Relaxed structures: P4/mmm Ba2Nb5O9(001) on R-3c IrF3(10-11)

5 cells of Ba2Nb5O9(001) on 4 of IrF3(10-11), with [2-10] along [10-1-2]; the film is strained by +4.9% and +1.9% in the plane and −2.0% along its normal. The learned potential PET-MAD placed the film on the substrate, for up to three pairs of terminations. DFT then relaxed up to 6 Å on each side of the interface, with the rest of the substrate held and the rest of the film rigid, and the same atoms of each slab alone.

The interface (10 Ba, 108 F, 36 Ir, 25 Nb and 45 O atoms), relaxed in r2SCAN+rVV10:
224
Lattice="0 9.4981 0 -9.7763 0 0 0 0 44.8" pbc="T T F"
F -8.191 3.015 7.133
F -3.302 3.015 7.133
F -5.897 5.101 8.003
F -1.009 5.101 8.003
F -8.272 0.589 8.132
F -3.384 0.589 8.132
Ir -9.384 2.334 8.378
Ir -4.495 2.334 8.378
F -6.479 7.978 8.601
F -1.59 7.978 8.601
F -8.407 5.312 8.997
F -3.519 5.312 8.997
F -5.702 1.026 9.335
F -0.814 1.026 9.335
Ir -4.999 4.269 9.393
Ir -0.111 4.269 9.393
Ir -7.291 9.297 9.674
Ir -2.403 9.297 9.674
F -6.757 3.438 9.938
F -1.869 3.438 9.938
F -8.867 8.106 9.984
F -3.979 8.106 9.984
F -5.637 5.947 10.657
F -0.749 5.947 10.657
F -8.228 1.189 10.819
F -3.34 1.189 10.819
F -9.051 3.776 11.196
F -4.162 3.776 11.196
F -6.471 8.57 11.345
F -1.582 8.57 11.345
Ir -7.393 2.75 11.704
Ir -2.505 2.75 11.704
Ir -9.732 7.452 11.678
Ir -4.844 7.452 11.678
F -5.721 1.671 12.03
F -0.833 1.671 12.03
F -8.089 6.352 11.986
F -3.201 6.352 11.986
F -6.495 4.253 12.678
F -1.607 4.253 12.678
F -8.897 8.956 12.73
F -4.009 8.956 12.73
F -8.122 2.071 13.425
F -3.234 2.071 13.425
F -5.678 6.82 13.425
F -0.789 6.82 13.425
Ir -4.888 0.976 13.72
Ir 0 0.976 13.72
Ir -7.332 5.725 13.72
Ir -2.444 5.725 13.72
F -8.987 4.629 14.015
F -4.099 4.629 14.015
F -6.543 9.378 14.015
F -1.655 9.378 14.015
F -5.753 2.477 14.731
F -0.865 2.477 14.731
F -8.197 7.226 14.731
F -3.309 7.226 14.731
F -8.987 0.325 15.446
F -4.099 0.325 15.446
F -6.543 5.074 15.446
F -1.655 5.074 15.446
Ir -4.888 3.979 15.741
Ir 0 3.979 15.741
Ir -7.332 8.728 15.741
Ir -2.444 8.728 15.741
F -8.122 2.884 16.036
F -3.234 2.884 16.036
F -5.678 7.633 16.036
F -0.789 7.633 16.036
F -6.467 0.732 16.752
F -1.579 0.732 16.752
F -8.911 5.481 16.752
F -4.023 5.481 16.752
F -5.678 3.329 17.467
F -0.789 3.329 17.467
F -8.122 8.078 17.467
F -3.234 8.078 17.467
Ir -7.332 2.233 17.762
Ir -2.444 2.233 17.762
Ir -4.888 6.982 17.762
Ir 0 6.982 17.762
F -8.987 1.138 18.057
F -4.099 1.138 18.057
F -6.543 5.887 18.057
F -1.655 5.887 18.057
F -8.197 3.735 18.773
F -3.309 3.735 18.773
F -5.753 8.484 18.773
F -0.865 8.484 18.773
F -6.543 1.583 19.488
F -1.655 1.583 19.488
F -8.987 6.332 19.488
F -4.099 6.332 19.488
Ir -4.888 0.488 19.783
Ir 0 0.488 19.783
Ir -7.332 5.237 19.783
Ir -2.444 5.237 19.783
F -5.678 4.141 20.078
F -0.789 4.141 20.078
F -8.122 8.89 20.078
F -3.234 8.89 20.078
F -3.979 1.944 20.806
F -8.946 2.005 20.825
F -1.589 6.732 20.81
F -6.507 6.789 20.757
F -8.121 4.623 21.526
F -3.241 4.566 21.5
F -5.698 9.34 21.51
F -0.796 9.316 21.495
Ir -4.886 3.443 21.759
Ir -9.774 3.548 21.82
Ir -7.357 8.25 21.83
Ir -2.457 8.226 21.822
F -6.561 2.363 22.017
F -1.666 2.462 22.084
F -8.957 7.114 22.243
F -4.101 7.145 22.238
F -5.834 4.994 22.58
F -3.279 0.241 22.847
F -0.801 5.072 22.898
F -8.143 0.198 23.007
F -4.133 2.664 23.47
F -8.897 2.96 23.526
F -6.658 7.531 23.594
F -1.641 7.617 23.556
Ir -2.354 1.727 23.805
Ir -7.261 1.818 23.802
Ir -5.088 6.257 23.912
Ir -0.011 6.569 24.017
F -0.68 0.748 24.092
F -3.491 5.086 24.106
F -5.719 0.688 24.401
F -6.314 3.469 24.542
F -1.48 3.218 24.958
F -8.327 5.354 24.96
F -4.395 7.652 25.201
F -9.125 8.037 25.228
F -2.99 0.89 25.551
F -7.9 1.227 25.625
F -1.052 6.095 25.632
Ir -6.479 5.152 25.848
Ir -3.017 4.191 25.868
Ba -6.734 8.394 26.106
Ba -5.061 2.172 26.526
Ba -0.569 0.689 26.553
F -4.696 4.931 26.797
Ba -3.176 7.057 27.332
Ba -9.495 4.911 27.447
O -6.861 6.084 27.545
O -2.448 3.624 27.66
O -4.742 9.374 27.73
O -8.841 2.352 27.797
O -0.787 7.803 27.778
Nb -4.342 0.193 29.517
O -6.579 1.271 29.495
Nb -8.211 2.192 29.51
Nb -2.379 3.834 29.515
O -4.771 4.958 29.51
O -1.744 5.656 29.486
Nb -6.342 5.917 29.501
O -9.388 0.126 29.619
O -3.649 1.96 29.576
O -7.585 4.001 29.607
O -8.578 6.817 29.638
O -5.568 7.631 29.637
Nb -0.325 7.901 29.553
O -2.731 8.738 29.637
O -0.729 3.044 29.828
O -6.62 5.833 31.442
O -4.741 0.129 31.457
O -8.52 2.044 31.477
Ba -5.479 3.03 31.518
O -2.809 3.934 31.472
Ba -3.508 6.757 31.504
O -0.811 7.724 31.453
Ba -7.369 8.75 31.526
Ba -1.556 1.097 31.577
Ba -9.409 4.923 31.57
O -9.482 0.144 33.399
O -6.549 1.092 33.404
O -3.617 2.044 33.399
O -0.683 2.992 33.404
O -7.527 3.943 33.399
O -4.594 4.891 33.404
O -1.661 5.843 33.399
O -8.505 6.791 33.404
O -5.572 7.743 33.399
O -2.639 8.691 33.404
Nb -4.597 0.146 33.556
Nb -8.508 2.045 33.556
Nb -2.642 3.945 33.556
Nb -6.552 5.845 33.556
Nb -0.686 7.744 33.556
O -1.661 1.095 35.45
O -5.571 2.995 35.45
O -9.482 4.894 35.45
O -3.616 6.794 35.45
O -7.526 8.694 35.45
Nb -9.492 0.138 35.531
Nb -6.542 1.095 35.536
Nb -3.626 2.037 35.531
Nb -0.676 2.994 35.536
Nb -7.536 3.937 35.531
Nb -4.587 4.894 35.536
Nb -1.671 5.837 35.531
Nb -8.498 6.793 35.536
Nb -5.581 7.736 35.531
Nb -2.632 8.693 35.536
Nb -4.606 0.155 37.426
Nb -8.517 2.055 37.426
Nb -2.651 3.955 37.426
Nb -6.562 5.854 37.426
Nb -0.696 7.754 37.426
O -9.481 0.143 37.565
O -6.539 1.091 37.555
O -3.615 2.042 37.565
O -0.673 2.991 37.555
O -7.526 3.942 37.565
O -4.584 4.89 37.555
O -1.66 5.842 37.565
O -8.495 6.79 37.555
O -5.571 7.741 37.565
O -2.629 8.69 37.555

The strained slab of P4/mmm Ba2Nb5O9(001) alone (10 Ba, 25 Nb and 45 O atoms), relaxed in r2SCAN+rVV10:
80
Lattice="0 9.4981 0 -9.7763 0 0 0 0 23.04" pbc="T T F"
O -4.809 0.156 6.564
O -8.719 2.055 6.564
O -2.853 3.955 6.564
O -6.764 5.855 6.564
O -0.898 7.754 6.564
Ba -1.511 0.985 6.683
Ba -5.421 2.885 6.683
Ba -9.332 4.785 6.683
Ba -3.466 6.684 6.683
Ba -7.377 8.584 6.683
O -9.435 0.042 8.433
O -6.631 1.071 8.448
O -3.569 1.941 8.433
O -0.765 2.97 8.448
O -7.48 3.841 8.433
O -4.676 4.87 8.448
O -1.614 5.74 8.433
O -8.586 6.77 8.448
O -5.524 7.64 8.433
O -2.72 8.669 8.448
Nb -4.503 0.052 8.461
Nb -8.414 1.952 8.461
Nb -2.548 3.851 8.461
Nb -6.458 5.751 8.461
Nb -0.593 7.651 8.461
O -4.691 0.11 10.389
O -8.602 2.01 10.389
O -2.736 3.91 10.389
O -6.646 5.809 10.389
O -0.781 7.709 10.389
Ba -1.68 1.035 10.623
Ba -5.59 2.934 10.623
Ba -9.501 4.834 10.623
Ba -3.635 6.734 10.623
Ba -7.545 8.633 10.623
O -9.54 0.096 12.358
O -6.606 1.043 12.363
O -3.674 1.995 12.358
O -0.741 2.943 12.363
O -7.584 3.895 12.358
O -4.651 4.843 12.363
O -1.719 5.794 12.358
O -8.562 6.742 12.363
O -5.629 7.694 12.358
O -2.696 8.642 12.363
Nb -4.654 0.097 12.515
Nb -8.565 1.997 12.515
Nb -2.699 3.897 12.515
Nb -6.609 5.796 12.515
Nb -0.744 7.696 12.515
O -1.718 1.047 14.409
O -5.628 2.946 14.409
O -9.539 4.846 14.409
O -3.673 6.746 14.409
O -7.583 8.645 14.409
Nb -9.549 0.089 14.49
Nb -6.599 1.046 14.495
Nb -3.683 1.989 14.49
Nb -0.734 2.946 14.495
Nb -7.593 3.888 14.49
Nb -4.644 4.845 14.495
Nb -1.728 5.788 14.49
Nb -8.555 6.745 14.495
Nb -5.638 7.688 14.49
Nb -2.689 8.644 14.495
Nb -4.663 0.107 16.384
Nb -8.574 2.006 16.384
Nb -2.708 3.906 16.384
Nb -6.619 5.806 16.384
Nb -0.753 7.705 16.384
O -9.538 0.094 16.524
O -6.596 1.042 16.513
O -3.673 1.994 16.524
O -0.731 2.942 16.513
O -7.583 3.893 16.524
O -4.641 4.842 16.513
O -1.717 5.793 16.524
O -8.552 6.741 16.513
O -5.628 7.693 16.524
O -2.686 8.641 16.513

The strained slab of P4/mmm Ba2Nb5O9(001) alone (10 Ba, 25 Nb and 45 O atoms), relaxed in r2SCAN+rVV10:
80
Lattice="0 9.4981 0 -9.7763 0 0 0 0 23.04" pbc="T T F"
O -2.434 0.202 6.53
O -9.278 1.152 6.539
O -6.345 2.102 6.53
O -3.412 3.052 6.539
O -0.479 4.001 6.53
O -7.323 4.951 6.539
O -4.39 5.901 6.531
O -1.456 6.851 6.539
O -8.301 7.8 6.531
O -5.367 8.751 6.539
Nb -7.322 0.202 6.648
Nb -5.366 4.001 6.649
Nb -3.408 7.801 6.649
Nb -1.454 2.102 6.651
Nb -9.277 5.899 6.651
Nb -2.435 0.198 8.556
Nb -9.28 1.152 8.554
O -4.391 1.151 8.625
Nb -6.345 2.101 8.555
O -8.3 3.05 8.625
Nb -3.419 3.054 8.554
Nb -0.478 4.001 8.556
Nb -7.327 4.952 8.554
O -2.436 4.951 8.625
Nb -4.389 5.899 8.555
O -6.345 6.85 8.624
Nb -1.466 6.854 8.554
Nb -8.297 7.804 8.556
O -0.479 8.75 8.625
Nb -5.375 8.753 8.553
Nb -7.321 0.2 10.531
Nb -1.455 2.1 10.53
Nb -5.365 4 10.531
Nb -9.276 5.899 10.53
Nb -3.41 7.8 10.531
O -2.435 0.203 10.681
O -9.278 1.151 10.686
O -6.345 2.102 10.682
O -3.41 3.05 10.686
O -0.48 4.002 10.681
O -7.322 4.95 10.686
O -4.391 5.901 10.682
O -1.455 6.849 10.686
O -8.302 7.8 10.682
O -5.366 8.749 10.686
Ba -4.398 1.153 12.471
Ba -8.308 3.053 12.471
Ba -2.442 4.953 12.471
Ba -6.353 6.852 12.471
Ba -0.487 8.752 12.471
O -7.314 0.197 12.632
O -1.449 2.097 12.632
O -5.359 3.996 12.632
O -9.27 5.896 12.632
O -3.404 7.795 12.632
Nb -7.33 0.206 14.591
O -2.443 0.205 14.593
O -9.271 1.15 14.599
O -6.354 2.104 14.593
Nb -1.464 2.105 14.591
O -3.406 3.05 14.599
Nb -5.375 4.005 14.591
O -0.488 4.004 14.593
O -7.316 4.949 14.599
Nb -9.286 5.904 14.591
O -4.399 5.904 14.593
O -1.45 6.849 14.599
O -8.309 7.803 14.593
Nb -3.42 7.804 14.591
O -5.361 8.748 14.599
Ba -4.408 1.159 16.306
Ba -8.319 3.059 16.306
Ba -2.453 4.958 16.306
Ba -6.363 6.858 16.306
Ba -0.498 8.757 16.306
O -7.301 0.187 16.52
O -1.435 2.087 16.52
O -5.346 3.987 16.52
O -9.257 5.886 16.52
O -3.391 7.786 16.52
